Relaxed structures: PbZrO3/BaHf0.75Sn0.25O3 on BaHf0.75Sn0.25O3(001)

Each layer is strained to the substrate's lattice, and an alloy is one ordered cell. In a superlattice, the layers' middles were held while the interfaces relaxed.

Bulk PbZrO3, strained in its (001) plane, started from a⁻a⁻c⁺ tilts (PbZrO3), relaxed in r2SCAN:
{"group": "Pnma", "cell": {"a": 5.891, "b": 8.2, "c": 5.891}, "sites": [["O", "4c", 0.0045, 0.25, 0.0727], ["O", "8d", 0.2262, 0.0415, 0.7259], ["Pb", "4c", 0.0062, 0.75, 0.4864], ["Zr", "4a", 0, 0, 0]]}

Bulk PbZrO3, strained in its (001) plane, started from a⁻a⁻c⁻ tilts (PbZrO3), relaxed in r2SCAN:
{"group": "C2/c", "cell": {"a": 10.085, "b": 5.891, "c": 5.891, "beta": 125.74}, "sites": [["O", "4e", 0, 0.1749, 0.75], ["O", "8f", 0.2046, 0.4999, 0.2047], ["Pb", "4e", 0, 0.2696, 0.25], ["Zr", "4c", 0.25, 0.25, 0]]}

A superlattice of the two layers (11 Ba, 8 Hf, 72 O, 13 Pb, 3 Sn and 13 Zr atoms), relaxed in r2SCAN:
120
Lattice="5.891 0 0 0 5.891 0 0.0001 0.0001 49.5553" pbc="T T T"
Zr 2.985 2.983 0.046
O 1.518 4.491 0.003
Hf 0.014 5.871 0.033
O 4.275 1.352 0.129
O 4.473 4.371 0.128
O 0.05 0.026 2.105
Ba 2.951 0.006 2.123
Ba 0.01 2.934 2.117
O 2.881 2.936 2.132
Hf 0.003 0.001 4.184
O 1.483 1.465 4.22
O 4.424 1.487 4.173
Sn 2.94 2.946 4.191
O 1.458 4.403 4.208
O 4.4 4.429 4.159
Ba 5.888 2.945 6.249
Ba 2.946 0 6.25
O 2.96 2.951 6.253
O 5.874 5.889 6.255
Hf 0 0 8.329
O 1.474 1.472 8.328
O 4.419 1.474 8.33
Hf 2.946 2.946 8.329
O 1.472 4.417 8.328
O 4.417 4.419 8.33
O 0.001 0 10.414
Ba 2.946 0 10.418
Ba 0 2.945 10.418
O 2.945 2.946 10.418
Hf 0 0 12.493
O 1.476 1.476 12.494
O 4.415 1.476 12.493
Sn 2.946 2.946 12.493
O 1.476 4.415 12.494
O 4.415 4.415 12.493
Ba 2.946 0 14.568
O 5.89 0 14.573
Ba 0 2.946 14.568
O 2.946 2.945 14.569
Hf 0.002 0.001 16.648
O 1.478 1.469 16.632
Hf 2.943 2.945 16.648
O 1.471 4.415 16.638
O 4.425 1.479 16.666
O 4.415 4.423 16.663
O 0.052 0 18.73
Ba 0.003 2.948 18.719
O 2.906 2.942 18.729
Ba 2.928 5.889 18.742
O 4.452 4.394 20.713
Hf 5.847 0.012 20.793
O 1.455 1.51 20.822
O 4.438 1.498 20.759
Sn 2.953 2.931 20.792
O 1.524 4.457 20.848
Ba 5.854 2.93 22.838
O 3.027 3.119 22.847
Pb 2.667 5.644 22.828
O 0.077 5.827 22.873
O 1.334 1.63 24.842
O 1.746 4.652 24.791
Zr 2.92 2.87 24.94
Zr 5.86 0.018 24.954
O 4.33 1.365 25.007
O 4.651 4.221 25.112
Pb 2.778 5.606 26.929
Pb 5.778 3.116 27.011
O 2.692 3.178 27
O 0.389 5.671 27.007
O 4.331 1.369 28.801
O 4.634 4.235 28.795
Zr 5.849 0.051 29.067
Zr 2.959 2.899 29.082
O 1.375 1.588 29.313
O 1.669 4.58 29.352
Pb 0.013 3.125 31.066
O 3.387 3.051 31.111
O 5.524 5.722 31.1
Pb 2.82 5.82 31.088
O 1.331 1.613 32.815
O 1.615 4.558 32.815
Zr 0 0 33.155
Zr 2.946 2.946 33.155
O 4.276 1.333 33.495
O 4.56 4.278 33.495
O 0.429 0.027 35.205
Pb 5.811 2.909 35.205
O 2.517 2.972 35.205
Pb 3.026 5.855 35.205
O 4.276 1.333 36.915
O 4.56 4.278 36.915
Zr 0 0 37.255
Zr 2.946 2.946 37.255
O 1.331 1.613 37.595
O 1.615 4.558 37.595
Pb 2.865 0.036 39.305
O 3.374 2.919 39.305
Pb 0.08 2.982 39.305
O 5.463 5.864 39.305
O 1.29 1.638 41.031
O 1.584 4.547 41.051
Zr 2.987 2.977 41.331
Zr 5.873 5.865 41.326
O 4.23 1.311 41.618
O 4.509 4.32 41.642
Pb 3.077 0.145 43.394
O 0.269 0.221 43.409
O 2.558 2.761 43.403
Pb 0.155 2.682 43.464
O 4.134 1.225 45.296
O 4.573 4.255 45.301
Zr 2.985 3.001 45.435
Zr 0.058 5.821 45.457
O 1.164 1.734 45.599
O 1.632 4.577 45.633
O 5.618 0.209 47.519
Pb 3.204 0.259 47.531
O 2.941 2.719 47.509
Pb 0.296 2.756 47.547
O 1.319 1.595 49.533
